Relaxed structures from a DFT study of the step O-H* + HfCl4 → O-HfCl3* + HCl on Si(100)-(2×1), with one OH and one H on each dimer, and every OH on the same side of the row

They can include metastable forms, forms that only their symmetry keeps from distorting, and reference structures, such as a clean host or a free molecule. Many lattices were held, and may come from another functional. Learned potentials proposed many of the starting structures, and made any amorphous part.

A slab (24 H, 4 O and 56 Si atoms), relaxed in r2SCAN+rVV10 with the first 32 atoms held:
84
Lattice="10.8715 0 0 0 10.8715 0 0 0 21" pbc="T T F"
H 6.239 0.804 4.75
H 7.35 1.914 4.75
H 8.957 3.522 4.75
H 10.068 4.632 4.75
H 0.804 6.239 4.75
H 1.914 7.35 4.75
H 3.522 8.957 4.75
H 4.632 10.068 4.75
H 0.806 0.806 4.755
H 1.912 1.912 4.755
H 3.524 3.524 4.755
H 4.63 4.63 4.755
H 6.242 6.242 4.755
H 7.348 7.348 4.755
H 8.959 8.959 4.755
H 10.066 10.066 4.755
Si 0 0 5.678
Si 5.436 0 5.678
Si 2.718 2.718 5.678
Si 8.154 2.718 5.678
Si 0 5.436 5.678
Si 5.436 5.436 5.678
Si 2.718 8.154 5.678
Si 8.154 8.154 5.678
Si 4.077 1.359 7.037
Si 9.513 1.359 7.037
Si 1.359 4.077 7.037
Si 6.795 4.077 7.037
Si 4.077 6.795 7.037
Si 9.513 6.795 7.037
Si 1.359 9.513 7.037
Si 6.795 9.513 7.037
Si 8.131 0.023 8.393
Si 5.457 2.696 8.392
Si 10.849 2.741 8.393
Si 8.175 5.414 8.392
Si 2.695 5.458 8.393
Si 0.021 8.132 8.392
Si 5.413 8.176 8.393
Si 2.739 10.85 8.392
Si 1.357 1.359 9.67
Si 4.075 4.076 9.67
Si 6.793 6.794 9.67
Si 9.511 9.512 9.67
Si 6.795 1.36 9.827
Si 9.513 4.078 9.827
Si 1.36 6.796 9.827
Si 4.077 9.513 9.827
Si 2.726 2.707 10.988
Si 5.444 5.425 10.987
Si 8.162 8.143 10.988
Si 0.008 10.86 10.988
Si 8.158 2.715 11.225
Si 0.004 5.434 11.224
Si 2.722 8.151 11.225
Si 5.44 10.87 11.224
Si 9.584 1.279 12.466
Si 4.013 1.424 12.476
Si 1.43 3.998 12.467
Si 6.731 4.142 12.476
Si 4.148 6.715 12.466
Si 9.449 6.86 12.476
Si 6.866 9.434 12.466
Si 1.295 9.578 12.476
Si 2.218 0.502 13.685
Si 0.496 2.207 13.69
Si 4.936 3.221 13.685
Si 3.214 4.925 13.69
Si 7.653 5.938 13.685
Si 5.932 7.642 13.69
Si 10.371 8.656 13.685
Si 8.65 10.361 13.69
H 2.581 0.137 15.088
H 5.299 2.855 15.088
H 8.017 5.573 15.087
H 10.735 8.291 15.088
O 10.84 2.589 15.224
O 2.687 5.309 15.224
O 5.405 8.025 15.224
O 8.122 10.744 15.224
H 8.665 0.502 15.71
H 0.511 3.219 15.71
H 3.23 5.939 15.709
H 5.947 8.656 15.709

A slab (24 H, 4 O and 56 Si atoms), relaxed in rev-vdW-DF2 with the first 32 atoms held:
84
Lattice="10.8715 0 0 0 10.8715 0 0 0 21" pbc="T T F"
H 6.239 0.804 4.75
H 7.35 1.914 4.75
H 8.957 3.522 4.75
H 10.068 4.632 4.75
H 0.804 6.239 4.75
H 1.914 7.35 4.75
H 3.522 8.957 4.75
H 4.632 10.068 4.75
H 0.806 0.806 4.755
H 1.912 1.912 4.755
H 3.524 3.524 4.755
H 4.63 4.63 4.755
H 6.242 6.242 4.755
H 7.348 7.348 4.755
H 8.959 8.959 4.755
H 10.066 10.066 4.755
Si 0 0 5.678
Si 5.436 0 5.678
Si 2.718 2.718 5.678
Si 8.154 2.718 5.678
Si 0 5.436 5.678
Si 5.436 5.436 5.678
Si 2.718 8.154 5.678
Si 8.154 8.154 5.678
Si 4.077 1.359 7.037
Si 9.513 1.359 7.037
Si 1.359 4.077 7.037
Si 6.795 4.077 7.037
Si 4.077 6.795 7.037
Si 9.513 6.795 7.037
Si 1.359 9.513 7.037
Si 6.795 9.513 7.037
Si 8.131 0.022 8.403
Si 5.457 2.697 8.403
Si 10.849 2.741 8.403
Si 8.175 5.415 8.403
Si 2.695 5.458 8.403
Si 0.021 8.132 8.403
Si 5.413 8.176 8.403
Si 2.739 10.851 8.403
Si 1.358 1.359 9.692
Si 4.075 4.076 9.692
Si 6.794 6.795 9.692
Si 9.511 9.512 9.692
Si 6.796 1.361 9.845
Si 9.513 4.078 9.845
Si 1.36 6.796 9.845
Si 4.077 9.514 9.845
Si 2.728 2.706 11.021
Si 5.446 5.423 11.02
Si 8.164 8.141 11.021
Si 0.01 10.859 11.02
Si 0.004 5.434 11.25
Si 5.44 10.87 11.25
Si 8.158 2.716 11.251
Si 2.722 8.152 11.251
Si 9.582 1.281 12.504
Si 4.017 1.421 12.518
Si 1.427 4 12.505
Si 6.734 4.139 12.517
Si 4.146 6.717 12.504
Si 9.452 6.857 12.517
Si 6.863 9.435 12.504
Si 1.299 9.575 12.517
Si 2.222 0.499 13.739
Si 0.494 2.209 13.737
Si 4.94 3.217 13.739
Si 3.212 4.927 13.736
Si 7.658 5.934 13.739
Si 5.93 7.645 13.737
Si 10.376 8.652 13.739
Si 8.648 10.363 13.736
H 2.593 0.126 15.151
H 5.311 2.844 15.151
H 8.029 5.562 15.151
H 10.747 8.28 15.151
O 10.814 2.6 15.28
O 2.662 5.319 15.28
O 5.379 8.036 15.28
O 8.097 10.754 15.28
H 8.647 0.516 15.774
H 0.492 3.234 15.775
H 3.212 5.952 15.774
H 5.928 8.67 15.775

A slab (24 H, 4 O and 56 Si atoms), relaxed in PBEsol with the first 32 atoms held:
84
Lattice="10.8715 0 0 0 10.8715 0 0 0 21" pbc="T T F"
H 6.239 0.804 4.75
H 7.35 1.914 4.75
H 8.957 3.522 4.75
H 10.068 4.632 4.75
H 0.804 6.239 4.75
H 1.914 7.35 4.75
H 3.522 8.957 4.75
H 4.632 10.068 4.75
H 0.806 0.806 4.755
H 1.912 1.912 4.755
H 3.524 3.524 4.755
H 4.63 4.63 4.755
H 6.242 6.242 4.755
H 7.348 7.348 4.755
H 8.959 8.959 4.755
H 10.066 10.066 4.755
Si 0 0 5.678
Si 5.436 0 5.678
Si 2.718 2.718 5.678
Si 8.154 2.718 5.678
Si 0 5.436 5.678
Si 5.436 5.436 5.678
Si 2.718 8.154 5.678
Si 8.154 8.154 5.678
Si 4.077 1.359 7.037
Si 9.513 1.359 7.037
Si 1.359 4.077 7.037
Si 6.795 4.077 7.037
Si 4.077 6.795 7.037
Si 9.513 6.795 7.037
Si 1.359 9.513 7.037
Si 6.795 9.513 7.037
Si 8.129 0.024 8.391
Si 5.458 2.696 8.392
Si 10.847 2.742 8.391
Si 8.176 5.414 8.392
Si 2.694 5.46 8.391
Si 0.022 8.131 8.392
Si 5.411 8.178 8.391
Si 2.74 10.85 8.392
Si 1.357 1.36 9.668
Si 4.074 4.077 9.668
Si 6.792 6.795 9.668
Si 9.51 9.513 9.668
Si 6.795 1.36 9.826
Si 9.512 4.078 9.826
Si 1.359 6.796 9.826
Si 4.077 9.513 9.826
Si 2.727 2.706 10.988
Si 5.446 5.423 10.988
Si 8.163 8.142 10.988
Si 0.01 10.859 10.988
Si 8.158 2.714 11.221
Si 0.004 5.433 11.22
Si 2.723 8.15 11.221
Si 5.44 10.869 11.22
Si 9.582 1.278 12.463
Si 4.015 1.422 12.472
Si 1.427 3.997 12.463
Si 6.734 4.139 12.472
Si 4.146 6.714 12.463
Si 9.451 6.858 12.472
Si 6.863 9.433 12.463
Si 1.298 9.575 12.472
Si 2.216 0.503 13.675
Si 0.497 2.203 13.684
Si 4.934 3.222 13.676
Si 3.216 4.921 13.684
Si 7.652 5.939 13.675
Si 5.933 7.638 13.684
Si 10.37 8.658 13.676
Si 8.651 10.356 13.684
H 2.58 0.138 15.092
H 5.298 2.856 15.092
H 8.016 5.574 15.092
H 10.733 8.292 15.092
O 10.84 2.585 15.228
O 2.688 5.305 15.228
O 5.405 8.021 15.228
O 8.123 10.74 15.228
H 8.682 0.505 15.709
H 0.527 3.222 15.71
H 3.247 5.941 15.708
H 5.963 8.658 15.709

A slab (3 Cl, 23 H, 1 Hf, 4 O and 56 Si atoms), relaxed in r2SCAN+rVV10 with the first 32 atoms held:
87
Lattice="10.8715 0 0 0 10.8715 0 0 0 23" pbc="T T F"
H 0.806 0.806 4.756
H 6.239 0.804 4.75
H 1.912 1.912 4.756
H 7.35 1.914 4.75
H 3.524 3.524 4.756
H 8.957 3.522 4.75
H 4.63 4.63 4.756
H 10.068 4.632 4.75
H 0.804 6.239 4.75
H 6.242 6.242 4.756
H 7.348 7.348 4.756
H 1.914 7.35 4.75
H 3.522 8.957 4.75
H 8.959 8.959 4.756
H 4.632 10.068 4.75
H 10.066 10.066 4.756
Si 0 0 5.678
Si 5.436 0 5.678
Si 2.718 2.718 5.678
Si 8.154 2.718 5.678
Si 0 5.436 5.678
Si 5.436 5.436 5.678
Si 2.718 8.154 5.678
Si 8.154 8.154 5.678
Si 4.077 1.359 7.037
Si 9.513 1.359 7.037
Si 1.359 4.077 7.037
Si 6.795 4.077 7.037
Si 4.077 6.795 7.037
Si 9.513 6.795 7.037
Si 1.359 9.513 7.037
Si 6.795 9.513 7.037
Si 8.134 0.022 8.393
Si 5.471 2.695 8.387
Si 10.845 2.743 8.39
Si 8.164 5.415 8.395
Si 2.695 5.46 8.388
Si 0.021 8.143 8.394
Si 5.414 8.174 8.393
Si 2.737 10.841 8.39
Si 4.096 4.087 9.649
Si 1.347 1.348 9.656
Si 6.783 6.793 9.684
Si 9.514 9.522 9.682
Si 6.806 1.362 9.828
Si 9.5 4.075 9.824
Si 1.361 6.803 9.819
Si 4.074 9.503 9.829
Si 2.763 2.684 10.923
Si 10.863 0.018 11.014
Si 5.419 5.437 11.017
Si 8.174 8.131 10.987
Si 8.158 2.717 11.244
Si 10.86 5.448 11.195
Si 2.718 8.143 11.238
Si 5.45 10.859 11.207
Si 1.438 3.977 12.335
Si 4.023 1.412 12.446
Si 6.868 9.421 12.443
Si 9.576 1.304 12.539
Si 6.723 4.15 12.482
Si 4.122 6.716 12.536
Si 9.452 6.855 12.496
Si 1.286 9.579 12.466
Si 0.585 2.236 13.647
Si 3.17 4.84 13.644
Si 2.239 0.486 13.661
Si 4.937 3.194 13.678
Si 7.651 5.935 13.704
Si 5.943 7.656 13.713
Si 10.372 8.666 13.69
Si 8.629 10.342 13.702
H 2.6 0.157 15.071
H 5.266 2.836 15.088
H 8.007 5.557 15.101
H 10.75 8.343 15.093
O 0.442 2.861 15.167
O 2.525 5.038 15.227
O 5.467 8.096 15.239
O 8.023 10.631 15.225
H 6.036 8.727 15.696
H 8.594 0.191 15.869
H 3.181 5.354 15.866
Hf 0.932 3.928 16.687
Cl 10.797 6.036 16.742
Cl 2.994 3.58 17.787
Cl 10.447 2.828 18.235

A slab (3 Cl, 23 H, 1 Hf, 4 O and 56 Si atoms), relaxed in rev-vdW-DF2 with the first 32 atoms held:
87
Lattice="10.8715 0 0 0 10.8715 0 0 0 23" pbc="T T F"
H 0.806 0.806 4.756
H 6.239 0.804 4.75
H 1.912 1.912 4.756
H 7.35 1.914 4.75
H 3.524 3.524 4.756
H 8.957 3.522 4.75
H 4.63 4.63 4.756
H 10.068 4.632 4.75
H 0.804 6.239 4.75
H 6.242 6.242 4.756
H 7.348 7.348 4.756
H 1.914 7.35 4.75
H 3.522 8.957 4.75
H 8.959 8.959 4.756
H 4.632 10.068 4.75
H 10.066 10.066 4.756
Si 0 0 5.678
Si 5.436 0 5.678
Si 2.718 2.718 5.678
Si 8.154 2.718 5.678
Si 0 5.436 5.678
Si 5.436 5.436 5.678
Si 2.718 8.154 5.678
Si 8.154 8.154 5.678
Si 4.077 1.359 7.037
Si 9.513 1.359 7.037
Si 1.359 4.077 7.037
Si 6.795 4.077 7.037
Si 4.077 6.795 7.037
Si 9.513 6.795 7.037
Si 1.359 9.513 7.037
Si 6.795 9.513 7.037
Si 8.134 0.021 8.406
Si 5.47 2.696 8.399
Si 10.846 2.743 8.403
Si 8.163 5.416 8.408
Si 2.695 5.459 8.401
Si 0.02 8.144 8.406
Si 5.415 8.174 8.406
Si 2.736 10.842 8.404
Si 1.347 1.349 9.684
Si 4.097 4.087 9.675
Si 6.784 6.793 9.709
Si 9.514 9.522 9.708
Si 6.806 1.362 9.849
Si 9.501 4.075 9.845
Si 1.361 6.803 9.839
Si 4.075 9.504 9.849
Si 2.767 2.682 10.962
Si 8.177 8.129 11.024
Si 10.862 0.019 11.052
Si 5.42 5.437 11.053
Si 10.861 5.448 11.226
Si 5.451 10.859 11.237
Si 8.157 2.718 11.274
Si 2.718 8.144 11.266
Si 1.436 3.978 12.381
Si 4.027 1.409 12.494
Si 6.726 4.149 12.527
Si 9.456 6.852 12.544
Si 6.866 9.421 12.485
Si 1.289 9.577 12.509
Si 9.57 1.306 12.585
Si 4.118 6.72 12.578
Si 2.244 0.48 13.721
Si 0.583 2.233 13.698
Si 4.942 3.192 13.737
Si 3.169 4.846 13.698
Si 10.379 8.663 13.748
Si 7.653 5.932 13.763
Si 5.938 7.658 13.766
Si 8.625 10.341 13.756
H 2.611 0.141 15.141
H 5.281 2.826 15.157
O 0.427 2.868 15.23
H 8.017 5.543 15.17
H 10.769 8.333 15.159
O 2.512 5.063 15.292
O 5.441 8.106 15.301
O 7.992 10.631 15.288
H 6.013 8.747 15.763
H 8.562 0.199 15.944
H 3.172 5.396 15.936
Hf 0.909 3.929 16.766
Cl 10.765 6.043 16.823
Cl 2.984 3.578 17.859
Cl 10.418 2.816 18.31

A slab (3 Cl, 23 H, 1 Hf, 4 O and 56 Si atoms), relaxed in PBEsol with the first 32 atoms held:
87
Lattice="10.8715 0 0 0 10.8715 0 0 0 23" pbc="T T F"
H 0.806 0.806 4.756
H 6.239 0.804 4.75
H 1.912 1.912 4.756
H 7.35 1.914 4.75
H 3.524 3.524 4.756
H 8.957 3.522 4.75
H 4.63 4.63 4.756
H 10.068 4.632 4.75
H 0.804 6.239 4.75
H 6.242 6.242 4.756
H 7.348 7.348 4.756
H 1.914 7.35 4.75
H 3.522 8.957 4.75
H 8.959 8.959 4.756
H 4.632 10.068 4.75
H 10.066 10.066 4.756
Si 0 0 5.678
Si 5.436 0 5.678
Si 2.718 2.718 5.678
Si 8.154 2.718 5.678
Si 0 5.436 5.678
Si 5.436 5.436 5.678
Si 2.718 8.154 5.678
Si 8.154 8.154 5.678
Si 4.077 1.359 7.037
Si 9.513 1.359 7.037
Si 1.359 4.077 7.037
Si 6.795 4.077 7.037
Si 4.077 6.795 7.037
Si 9.513 6.795 7.037
Si 1.359 9.513 7.037
Si 6.795 9.513 7.037
Si 8.133 0.024 8.392
Si 5.47 2.699 8.389
Si 10.844 2.744 8.39
Si 8.164 5.412 8.395
Si 2.694 5.462 8.389
Si 0.025 8.142 8.394
Si 5.412 8.175 8.392
Si 2.735 10.84 8.392
Si 1.344 1.348 9.661
Si 4.097 4.094 9.656
Si 6.779 6.79 9.68
Si 9.52 9.528 9.678
Si 6.809 1.366 9.828
Si 9.501 4.072 9.825
Si 1.364 6.803 9.821
Si 4.071 9.501 9.828
Si 2.765 2.682 10.927
Si 10.859 0.022 11.028
Si 5.416 5.446 11.031
Si 8.186 8.124 10.968
Si 8.165 2.713 11.248
Si 10.863 5.446 11.192
Si 2.723 8.139 11.242
Si 5.45 10.86 11.194
Si 1.434 3.975 12.34
Si 4.027 1.405 12.442
Si 6.873 9.415 12.407
Si 6.732 4.152 12.478
Si 9.454 6.852 12.485
Si 1.289 9.575 12.465
Si 9.574 1.303 12.562
Si 4.122 6.724 12.562
Si 3.179 4.828 13.645
Si 2.243 0.481 13.658
Si 0.594 2.229 13.662
Si 4.944 3.192 13.662
Si 7.65 5.942 13.694
Si 5.962 7.673 13.71
Si 10.371 8.661 13.68
Si 8.62 10.32 13.692
H 2.612 0.147 15.079
H 5.264 2.839 15.091
H 8.02 5.569 15.104
H 10.741 8.319 15.097
O 0.461 2.844 15.199
O 5.561 8.18 15.245
O 7.965 10.557 15.219
O 2.564 4.971 15.257
H 6.155 8.868 15.604
H 8.54 0.071 15.903
H 3.271 5.041 15.941
Hf 0.944 3.961 16.688
Cl 10.715 6.01 16.654
Cl 3.006 3.785 17.859
Cl 10.542 2.864 18.298
